Relaxed point defects in NiSb2O4 (P42/mbc)

Each is one defect in a periodic cell, named by the atoms that it adds and removes. Nearby atoms may have rearranged, and its site needn't be the most stable one. Unless it was free, the lattice is the bulk crystal's, which may come from another functional.

One interstitial O atom (Ni4O17Sb8), relaxed in r2SCAN+U with the lattice free:
29
Lattice="0.0673 -0.0294 5.9904 8.7882 0.0091 6.0857 0.1051 8.0156 5.9506" pbc="T T T"
O 3.273 0.769 3.053
O 1.694 2.628 4.459
Ni 0.17 4.042 4.487
Sb 1.653 1.181 5.854
O 1.026 5.077 5.989
Sb 2.971 5.203 5.964
O 3.582 1.087 6.056
Ni 0.116 3.956 7.4
O 1.411 2.33 7.476
O 2.988 6.562 7.453
O 6.009 1.386 7.575
Sb 2.943 2.657 8.8
O 1.291 4.774 8.909
Sb 1.701 6.693 8.967
Sb 7.305 1.424 9.073
O 7.582 3.403 9.07
Sb 6.297 5.255 9.187
O 4.992 4.157 9.895
O 2.998 6.539 10.49
Ni 4.529 7.972 10.492
O 6.01 1.378 10.58
O 7.607 5.656 10.562
Sb 5.988 2.76 12.046
O 7.939 2.931 11.97
O 5.431 6.881 11.97
Sb 7.339 6.867 12.153
O 7.322 5.34 13.472
Ni 4.554 7.942 13.49
O 5.702 7.02 14.983
